Relaxed structures from a DFT study of one added water molecule (whole or as two hydroxyls) in amorphous In-Ga oxide (In:Ga = 2:1)

They can include metastable forms and reference structures, such as a clean host or a free molecule. Learned potentials proposed many of the starting structures, and made any amorphous part.

A periodic cell (Ga24H2In48O109), relaxed in r2SCAN:
183
Lattice="13.1881 0 0 0 13.1881 0 0 0 13.1881" pbc="T T T"
In 2.402 0.818 0.244
In 8.288 0.994 0.22
O 11.925 10.541 0.305
O 7.481 7.383 0.357
In 0.761 11.018 0.379
O 2.72 11.929 0.477
O 10.227 12.882 0.52
O 10.51 8.165 0.583
O 2.419 6.937 0.742
Ga 4.415 11.202 0.751
Ga 0.588 6.994 0.936
Ga 8.759 8.57 0.92
O 8.117 10.297 0.942
O 3.997 4.002 1.036
In 11.86 0.938 1.108
In 10.051 4.069 1.108
O 6.357 2.005 1.311
O 11.898 3.063 1.343
O 0.708 0.564 1.429
Ga 0.259 4.035 1.358
O 7.477 4.809 1.423
O 0.365 8.751 1.465
H 4.416 4.709 1.64
Ga 11.7 9.275 1.616
O 9.025 2.41 1.811
O 12.816 5.76 1.908
O 5.553 8.365 1.899
O 7.767 13.071 1.96
O 3.572 0.917 2.08
In 9.396 11.838 2.196
Ga 7.105 3.29 2.427
In 6.825 6.642 2.402
O 5.205 11.384 2.39
In 5.747 0.266 2.456
In 3.551 7.541 2.464
O 4.739 5.875 2.586
O 0.621 11.225 2.591
O 1.47 3.705 2.663
O 8.286 8.256 2.735
O 10.011 5.353 2.761
In 6.739 9.964 2.844
O 2.987 9.477 2.858
O 10.866 10.469 2.889
O 10.969 0.224 3.01
In 3.353 2.8 3.087
In 1.871 12.992 3.147
O 11.644 8.097 3.183
Ga 11.5 6.26 3.311
O 5.395 3.401 3.454
In 0.968 9.22 3.499
In 9.631 1.734 3.697
O 1.858 7.165 3.912
O 8.405 10.775 3.876
In 12.15 11.891 4.042
H 12.975 2.764 4.132
O 7.919 3.076 4.122
In 9.809 8.828 4.054
O 6.964 5.761 4.247
Ga 5.021 5.17 4.35
Ga 3.834 10.23 4.302
In 1.245 4.969 4.359
O 5.672 0.614 4.477
O 3.117 11.878 4.488
O 2.608 1.451 4.567
O 0.416 0.008 4.659
O 10.541 3.337 4.7
O 3.211 4.338 4.678
In 8.944 4.982 4.661
O 12.534 5.685 4.707
O 5.561 9.766 4.67
O 0.099 2.99 5.019
O 9.957 6.845 5.022
O 8.831 0.441 5.112
O 0.046 10.211 5.112
In 6.227 2.472 5.283
O 4.603 6.784 5.365
In 4.017 0.156 5.714
O 2.804 9.515 5.729
Ga 1.094 1.333 5.819
In 8.964 11.571 5.784
In 2.719 7.415 5.919
O 11.057 11.82 5.9
O 9.79 9.425 6.046
O 5.496 4.341 6.085
Ga 11.567 2.944 6.169
O 7.201 8.027 6.436
Ga 6.268 9.555 6.351
In 1.512 11.108 6.43
O 1.541 5.685 6.565
Ga 8.946 1.239 6.737
O 4.601 1.95 6.697
In 3.442 3.713 6.734
In 6.19 6.218 6.714
In 12.636 6.253 6.664
In 11.763 9.918 6.744
O 7.162 11.121 6.732
O 8.244 5.387 6.78
O 2.141 13.061 6.833
O 12.463 1.376 6.877
In 9.202 7.501 6.904
O 7.336 2.069 7.087
O 1.735 2.574 7.116
O 9.984 2.648 7.246
O 12.9 8.212 7.244
O 12.191 4.187 7.495
O 4.794 12.451 7.571
O 9.374 12.95 7.725
O 12.945 11.351 7.847
O 10.893 6.624 7.952
O 2.885 7.618 7.982
In 11.557 12.942 7.999
In 8.375 3.764 8.103
O 5.383 9.635 8.14
Ga 6.275 11.549 8.339
In 5.665 1.683 8.442
O 2.351 10.623 8.428
In 0.216 2.594 8.51
O 3.814 4.67 8.551
Ga 3.528 9.206 8.582
O 10.922 9.433 8.662
In 2.098 5.802 8.759
O 5.86 6.572 8.775
In 3.045 12.728 8.791
O 8.628 8.193 8.916
Ga 11.343 5.059 8.985
Ga 12.06 7.944 9.037
O 13.1 6.118 9.246
O 6.621 3.408 9.35
O 6.525 13.184 9.41
O 9.498 4.912 9.466
O 7.779 10.888 9.478
O 12.116 1.271 9.581
O 3.92 1.369 9.638
In 6.628 8.299 9.605
Ga 9.534 10.057 9.658
O 1.197 12.964 9.682
In 8.653 12.991 9.748
O 8.939 1.971 9.801
O 1.485 3.616 9.838
In 0.533 10.951 9.844
Ga 9.189 6.707 9.93
O 10.532 11.916 9.862
O 0.078 8.93 10.034
In 5.317 5.079 10.158
O 11.848 4.005 10.443
O 3.51 8.772 10.387
O 4.07 11.727 10.473
O 10.84 7.231 10.591
Ga 2.825 2.482 10.704
O 2.113 6.178 10.93
O 7.659 6.665 10.878
Ga 0.076 0.573 11.024
In 10.704 2.354 10.956
Ga 7.678 2.801 10.957
In 0.343 4.94 11.169
In 1.522 8.115 11.207
In 5.264 0.061 11.274
O 3.937 3.844 11.359
O 6.313 9.31 11.363
Ga 3.531 10.288 11.437
O 9.468 9.977 11.527
O 12.92 12 11.625
O 1.485 1.617 11.711
O 6.693 1.517 11.848
O 6.652 4.17 11.794
O 1.675 10.112 11.821
O 8.511 12.685 11.817
In 10.801 11.65 12.04
O 4.909 6.32 12.068
In 7.536 10.848 12.078
O 11.909 1.257 12.208
O 4.031 1.37 12.348
O 9.124 2.829 12.334
O 12.959 6.905 12.42
Ga 11.082 7.029 12.396
In 7.897 5.566 12.613
In 3.141 5.342 12.708
O 10.026 5.547 12.803
In 5.307 2.911 12.904
In 5.531 8.099 12.865
O 5.777 11.945 12.853
O 1.162 4.41 12.995
O 4.101 9.619 13.068

A periodic cell (Ga24H2In48O109), relaxed in HSE06:
183
Lattice="13.1881 0 0 0 13.1881 0 0 0 13.1881" pbc="T T T"
In 2.4 0.805 0.222
In 8.348 0.99 0.195
O 11.985 10.501 0.296
O 7.476 7.345 0.365
In 0.733 11.209 0.421
O 2.793 11.935 0.415
O 10.494 8.191 0.549
O 10.245 12.787 0.484
O 2.417 6.946 0.746
Ga 4.475 11.22 0.735
Ga 8.745 8.543 0.924
O 8.114 10.274 0.939
O 4.026 4.046 1
Ga 0.59 7.013 0.969
In 11.773 0.959 1.09
In 10.154 4.027 1.106
O 0.617 0.286 1.228
O 12.024 3.061 1.311
Ga 0.329 4.074 1.347
O 6.365 2.037 1.353
O 7.436 4.798 1.417
O 9.437 2.195 1.65
H 4.407 4.73 1.63
O 0.354 8.715 1.59
Ga 11.712 9.26 1.623
O 12.837 5.757 1.924
O 5.557 8.363 1.881
O 7.832 13.109 1.963
O 3.447 0.962 2.081
In 9.423 11.809 2.18
In 6.798 6.644 2.393
In 3.548 7.563 2.437
O 5.279 11.424 2.361
In 5.837 0.275 2.485
Ga 6.872 3.418 2.474
O 4.713 5.9 2.634
O 0.672 11.214 2.642
O 1.499 3.757 2.688
O 8.256 8.243 2.738
O 10.034 5.263 2.769
In 6.741 9.949 2.844
O 3.037 9.486 2.875
O 10.884 10.449 2.89
O 10.959 0.153 3
O 11.526 8.043 3.144
In 1.876 12.979 3.143
In 3.297 2.793 3.151
Ga 11.486 6.228 3.31
O 5.29 3.417 3.506
In 1.036 9.261 3.537
In 9.589 1.671 3.642
O 1.893 7.187 3.94
O 8.407 10.768 3.854
O 7.879 3.008 3.985
In 9.786 8.802 4.045
In 12.159 11.885 4.044
H 12.954 2.782 4.141
O 6.954 5.659 4.176
Ga 3.851 10.251 4.323
In 1.241 5.017 4.38
Ga 4.975 5.2 4.396
O 3.193 11.918 4.436
O 5.647 0.658 4.471
O 0.378 0.101 4.556
O 2.607 1.452 4.613
In 8.926 4.933 4.636
O 10.455 3.261 4.725
O 3.176 4.357 4.746
O 12.532 5.714 4.722
O 5.57 9.761 4.68
O 0.068 3.015 5.025
O 9.894 6.8 5.009
O 8.82 0.429 5.113
O 0.053 10.227 5.136
In 6.233 2.48 5.299
O 4.625 6.781 5.437
In 4.005 0.159 5.73
O 2.772 9.535 5.702
Ga 1.07 1.323 5.812
In 8.96 11.56 5.756
In 2.744 7.438 5.932
O 11.043 11.798 5.888
O 9.781 9.394 6.024
O 5.493 4.33 6.093
Ga 11.549 2.933 6.165
O 7.18 7.984 6.44
Ga 6.281 9.527 6.361
In 1.485 11.057 6.511
O 1.527 5.751 6.584
Ga 8.957 1.232 6.729
O 4.612 1.942 6.716
In 12.638 6.272 6.679
In 11.731 9.922 6.744
O 7.169 11.101 6.721
In 3.434 3.688 6.767
O 8.215 5.337 6.766
In 6.181 6.182 6.783
O 2.115 13.015 6.813
O 12.459 1.364 6.866
In 9.188 7.465 6.883
O 7.345 2.066 7.074
O 1.731 2.549 7.114
O 12.873 8.233 7.246
O 9.99 2.628 7.269
O 12.189 4.178 7.491
O 4.781 12.439 7.576
O 9.39 12.956 7.726
O 10.897 6.62 7.939
O 12.914 11.347 7.871
O 2.92 7.662 7.985
In 11.556 12.956 8.013
In 8.388 3.743 8.109
O 5.4 9.634 8.163
Ga 6.282 11.541 8.326
In 5.675 1.674 8.45
In 0.216 2.606 8.492
O 3.789 4.708 8.54
O 2.352 10.626 8.454
Ga 3.549 9.228 8.646
O 10.893 9.427 8.652
In 2.105 5.873 8.757
O 5.872 6.554 8.824
In 3.037 12.735 8.8
O 8.625 8.128 8.878
Ga 11.361 5.065 8.978
Ga 12.053 7.961 9.035
O 13.11 6.128 9.223
O 6.62 3.397 9.346
O 9.517 4.901 9.44
O 7.804 10.905 9.45
O 6.517 13.177 9.406
O 12.123 1.3 9.565
O 3.914 1.38 9.626
In 6.677 8.267 9.627
Ga 9.556 10.125 9.65
O 1.194 12.967 9.689
In 8.652 13 9.745
O 8.928 1.966 9.799
O 1.476 3.601 9.835
Ga 9.216 6.691 9.919
In 0.521 10.971 9.866
O 10.531 11.928 9.86
O 0.07 8.953 10.029
In 5.303 5.065 10.174
O 3.447 8.825 10.439
O 11.849 4.041 10.459
O 4.024 11.758 10.512
O 10.86 7.21 10.591
Ga 2.819 2.485 10.701
In 10.69 2.392 10.931
O 2.085 6.223 10.92
O 7.722 6.654 10.912
Ga 0.053 0.604 11.025
Ga 7.661 2.801 10.957
In 0.369 4.937 11.148
In 5.268 0.063 11.28
In 1.468 8.15 11.256
O 3.925 3.852 11.351
O 6.389 9.289 11.364
O 9.482 10.001 11.508
Ga 3.446 10.342 11.498
O 12.894 12.03 11.6
O 1.485 1.618 11.714
O 6.632 4.183 11.792
O 8.488 12.704 11.799
O 6.689 1.526 11.871
O 1.615 10.135 11.892
O 4.888 6.357 12.029
In 10.836 11.6 12.039
In 7.564 10.856 12.086
O 11.86 1.288 12.185
O 4.038 1.379 12.347
O 9.098 2.875 12.287
Ga 11.088 7.029 12.402
O 12.965 6.94 12.452
In 7.934 5.528 12.623
In 3.15 5.375 12.684
In 5.549 8.107 12.84
O 5.82 11.949 12.826
In 5.309 2.909 12.902
O 10.053 5.537 12.851
O 1.198 4.444 12.972
O 4.149 9.639 13.061

A periodic cell (Ga24H2In48O109), relaxed in r2SCAN:
183
Lattice="13.1881 0 0 0 13.1881 0 0 0 13.1881" pbc="T T T"
In 2.422 0.88 0.281
In 8.347 1.011 0.277
O 7.502 7.345 0.34
O 11.986 10.493 0.283
In 0.804 11.001 0.36
O 2.746 11.958 0.46
O 10.541 8.173 0.569
O 2.467 6.995 0.688
O 10.328 12.781 0.707
Ga 4.441 11.22 0.77
Ga 0.643 7.054 0.939
Ga 8.788 8.515 0.912
O 8.13 10.247 0.929
O 11.966 3.188 1.045
O 3.772 3.656 0.963
In 10.039 4.063 1.065
In 11.822 1.063 1.157
O 6.478 2.04 1.336
Ga 0.294 4.096 1.329
O 7.608 4.781 1.416
O 0.75 0.748 1.521
O 0.415 8.79 1.529
Ga 11.735 9.268 1.627
O 9.538 2.152 1.685
O 5.62 8.414 1.845
O 12.98 5.821 2.011
O 7.814 13.079 2.021
O 3.677 0.884 2.075
In 9.312 11.679 2.143
In 6.831 6.637 2.354
In 3.626 7.649 2.359
O 5.263 11.39 2.404
In 5.791 0.288 2.491
Ga 6.911 3.438 2.458
O 4.762 5.972 2.576
O 0.673 11.303 2.567
O 8.316 8.222 2.729
O 3.076 9.59 2.749
O 1.318 3.653 2.778
O 10.092 5.262 2.779
In 3.348 2.876 2.937
In 6.75 9.924 2.86
O 10.891 10.479 2.898
In 1.928 13.015 3.133
O 11.392 0.534 3.235
O 11.603 8.052 3.155
Ga 11.53 6.223 3.347
O 5.347 3.453 3.476
In 1.093 9.342 3.514
In 9.636 1.704 3.69
H 0.396 2.753 3.721
O 1.949 7.295 3.85
O 8.413 10.721 3.892
H 12.466 1.612 3.981
O 7.927 3.042 3.981
In 12.17 11.883 4.033
In 9.832 8.788 4.062
In 1.353 5.278 4.165
O 6.989 5.713 4.177
Ga 3.904 10.318 4.223
Ga 4.987 5.266 4.318
O 13.06 2.28 4.436
O 5.742 0.668 4.507
O 2.584 1.485 4.472
O 3.255 11.972 4.451
O 3.194 4.424 4.58
In 8.944 4.961 4.642
O 12.58 5.551 4.718
O 5.573 9.745 4.69
O 10.449 3.322 4.831
O 0.621 12.843 4.902
O 9.996 6.795 5.027
O 8.866 0.418 5.114
O 13.152 10.158 5.062
In 6.227 2.551 5.273
O 4.628 6.851 5.395
O 2.666 9.614 5.514
In 4.064 0.238 5.705
Ga 1.123 1.278 5.76
In 8.997 11.542 5.792
In 2.756 7.548 5.905
O 11.069 11.82 5.912
O 5.466 4.4 6.036
O 9.812 9.392 6.05
Ga 11.397 2.894 6.306
In 1.462 11.268 6.322
Ga 6.303 9.546 6.365
O 1.608 5.794 6.511
O 7.214 8.005 6.453
In 3.38 3.799 6.649
O 4.558 2.046 6.673
In 12.676 6.201 6.668
In 11.793 9.898 6.734
O 7.201 11.109 6.738
Ga 8.881 1.196 6.752
O 12.438 1.386 6.822
O 1.562 2.763 6.835
O 8.223 5.36 6.782
In 6.164 6.219 6.764
In 9.222 7.46 6.905
O 2.24 13.182 6.877
O 7.305 2.086 7.062
O 12.915 8.176 7.219
O 9.921 2.562 7.391
O 12.17 4.15 7.499
O 4.899 12.566 7.583
O 9.347 12.924 7.74
O 12.974 11.374 7.814
O 2.967 7.721 7.948
O 10.923 6.602 7.954
In 11.546 12.936 7.998
In 8.343 3.768 8.151
O 5.43 9.678 8.151
O 2.396 10.671 8.344
In 5.636 1.643 8.404
Ga 6.34 11.572 8.352
In 0.268 2.562 8.452
O 3.797 4.72 8.478
Ga 3.578 9.284 8.621
In 2.153 5.929 8.724
O 10.989 9.447 8.678
O 5.86 6.56 8.82
In 3.089 12.717 8.793
O 8.675 8.189 8.9
Ga 11.373 5.055 9.015
Ga 12.114 7.936 9.021
O 13.156 6.084 9.196
O 6.578 0.01 9.448
O 6.598 3.373 9.364
O 9.522 4.909 9.475
O 7.841 10.914 9.512
O 12.145 1.292 9.563
O 3.914 1.362 9.6
In 6.683 8.283 9.605
Ga 9.62 10.107 9.68
O 1.226 12.965 9.674
O 1.524 3.516 9.799
In 0.574 10.937 9.804
In 8.701 13.013 9.798
O 8.942 1.972 9.865
Ga 9.246 6.717 9.927
O 10.583 11.942 9.86
O 0.195 8.896 9.97
In 5.265 5.045 10.168
O 3.556 8.78 10.396
O 4.121 11.69 10.446
O 11.876 4.036 10.497
O 10.91 7.225 10.571
Ga 2.841 2.416 10.74
O 2.178 6.159 10.899
O 7.714 6.681 10.872
Ga 0.079 0.55 11.015
In 10.721 2.384 10.99
Ga 7.648 2.781 10.993
In 0.464 4.878 11.122
In 1.566 8.08 11.25
In 5.305 0.024 11.271
O 3.93 3.827 11.335
O 6.372 9.314 11.35
O 9.539 10.016 11.54
Ga 3.556 10.29 11.458
O 12.981 11.962 11.604
O 1.432 1.627 11.752
O 6.612 4.146 11.815
O 1.713 10.082 11.83
O 6.714 1.478 11.909
O 8.642 12.701 11.893
O 4.928 6.299 12.103
In 7.599 10.855 12.06
In 10.87 11.724 12.094
O 11.781 1.069 12.183
O 4.003 1.313 12.249
O 9.108 2.903 12.346
Ga 11.129 7.038 12.386
O 13.004 6.964 12.443
In 7.915 5.53 12.568
O 10.037 5.589 12.796
In 5.567 8.101 12.822
In 5.265 2.843 12.936
In 3.236 5.258 12.855
O 5.83 11.928 12.858
O 1.211 4.5 13.002
O 4.148 9.632 13.077

A periodic cell (Ga24H2In48O109), relaxed in HSE06:
183
Lattice="13.1881 0 0 0 13.1881 0 0 0 13.1881" pbc="T T T"
In 2.446 0.832 0.28
In 8.351 1.018 0.279
O 7.493 7.324 0.346
O 12.011 10.526 0.313
In 0.827 10.975 0.405
O 2.778 11.926 0.422
O 10.526 8.207 0.539
O 2.457 6.968 0.727
Ga 4.485 11.211 0.737
O 10.344 12.794 0.718
Ga 8.773 8.499 0.916
O 8.134 10.234 0.913
O 3.797 3.685 0.968
Ga 0.636 7.075 0.955
O 11.981 3.168 1.081
In 10.067 4.052 1.078
In 11.861 1.048 1.156
Ga 0.299 4.111 1.327
O 6.464 2.044 1.355
O 7.582 4.785 1.425
O 0.773 0.711 1.512
O 0.4 8.795 1.582
Ga 11.719 9.279 1.63
O 9.5 2.172 1.703
O 5.617 8.408 1.832
O 12.959 5.826 1.993
O 7.803 13.065 1.983
O 3.676 0.893 2.072
In 9.297 11.669 2.115
In 6.812 6.629 2.357
In 3.625 7.651 2.355
O 5.295 11.399 2.367
In 5.799 0.293 2.505
Ga 6.912 3.437 2.475
O 4.756 5.993 2.613
O 0.708 11.307 2.584
O 8.292 8.221 2.728
O 1.334 3.69 2.776
O 10.101 5.232 2.793
O 3.09 9.58 2.766
In 3.353 2.888 2.931
In 6.735 9.914 2.856
O 10.88 10.496 2.897
O 11.536 8.039 3.124
In 1.94 13.025 3.146
O 11.416 0.554 3.23
Ga 11.527 6.216 3.34
O 5.34 3.457 3.489
In 1.115 9.361 3.537
In 9.659 1.719 3.693
H 0.412 2.757 3.72
O 1.958 7.303 3.86
O 8.396 10.724 3.864
H 12.483 1.618 3.967
O 7.923 3.039 3.999
In 12.169 11.893 4.029
In 9.807 8.774 4.053
In 1.366 5.292 4.183
O 6.987 5.699 4.167
Ga 3.901 10.327 4.234
Ga 4.986 5.267 4.337
O 13.082 2.276 4.423
O 3.3 11.996 4.425
O 5.739 0.687 4.509
O 2.592 1.486 4.464
O 3.188 4.422 4.607
In 8.932 4.957 4.642
O 12.598 5.598 4.719
O 5.569 9.755 4.696
O 10.45 3.321 4.845
O 0.627 12.84 4.903
O 9.961 6.787 5.028
O 8.883 0.423 5.104
O 13.144 10.169 5.06
In 6.222 2.561 5.28
O 4.631 6.839 5.426
O 2.64 9.635 5.5
In 4.073 0.241 5.711
Ga 1.139 1.278 5.748
In 8.988 11.541 5.753
In 2.775 7.567 5.889
O 11.047 11.81 5.887
O 9.799 9.384 6.021
O 5.463 4.398 6.051
Ga 11.38 2.895 6.327
In 1.435 11.274 6.335
O 7.196 7.992 6.449
Ga 6.308 9.542 6.368
O 1.601 5.844 6.509
Ga 8.868 1.189 6.744
O 4.561 2.043 6.688
In 3.385 3.789 6.665
In 12.681 6.213 6.677
In 11.763 9.907 6.715
O 7.216 11.101 6.733
O 12.427 1.388 6.82
O 1.571 2.749 6.835
O 8.203 5.341 6.784
In 6.162 6.21 6.786
In 9.209 7.448 6.893
O 2.252 13.169 6.866
O 7.294 2.074 7.063
O 12.866 8.193 7.214
O 9.895 2.56 7.385
O 12.176 4.138 7.504
O 4.908 12.566 7.59
O 9.353 12.938 7.744
O 12.938 11.383 7.803
O 10.929 6.59 7.948
O 2.982 7.762 7.921
In 11.534 12.957 7.996
In 8.335 3.763 8.152
O 5.44 9.69 8.157
O 2.383 10.683 8.33
Ga 6.359 11.566 8.345
In 5.643 1.625 8.407
In 0.275 2.548 8.435
O 3.752 4.734 8.481
Ga 3.584 9.315 8.626
In 2.162 6.001 8.701
O 10.931 9.448 8.652
O 5.85 6.53 8.842
In 3.091 12.712 8.792
O 8.649 8.086 8.858
Ga 11.391 5.053 9.014
Ga 12.074 7.952 9.003
O 13.175 6.078 9.168
O 6.603 3.356 9.37
O 9.542 4.882 9.454
O 7.872 10.931 9.509
O 6.579 13.186 9.454
O 3.933 1.34 9.612
O 12.157 1.303 9.56
In 6.713 8.228 9.619
Ga 9.664 10.21 9.69
O 1.223 12.958 9.652
O 1.519 3.433 9.818
In 0.546 10.954 9.778
In 8.701 13.037 9.808
O 8.955 1.972 9.889
Ga 9.256 6.679 9.916
O 0.158 8.924 9.944
O 10.592 11.982 9.853
In 5.247 5.023 10.18
O 3.489 8.806 10.388
O 11.881 4.053 10.513
O 4.07 11.701 10.477
O 10.912 7.206 10.568
Ga 2.855 2.382 10.759
O 2.146 6.176 10.876
O 7.746 6.644 10.891
Ga 0.084 0.544 11.005
In 10.734 2.394 10.997
Ga 7.65 2.776 11.006
In 0.507 4.827 11.08
In 1.492 8.079 11.23
In 5.301 0.021 11.265
O 3.917 3.823 11.341
O 6.435 9.274 11.345
O 9.577 10.068 11.536
Ga 3.494 10.292 11.474
O 12.966 11.957 11.568
O 1.461 1.568 11.765
O 6.611 4.142 11.825
O 6.717 1.475 11.921
O 1.675 10.038 11.885
O 8.655 12.71 11.896
In 7.623 10.854 12.047
O 4.897 6.307 12.09
In 10.891 11.743 12.114
O 11.798 1.084 12.183
O 4.021 1.316 12.261
O 9.12 2.907 12.348
Ga 11.131 7.041 12.387
O 13.003 7.028 12.465
In 7.929 5.509 12.589
O 10.047 5.592 12.833
In 5.577 8.091 12.805
O 5.852 11.905 12.805
In 3.229 5.26 12.861
In 5.27 2.844 12.95
O 1.199 4.51 12.986
O 4.178 9.627 13.051
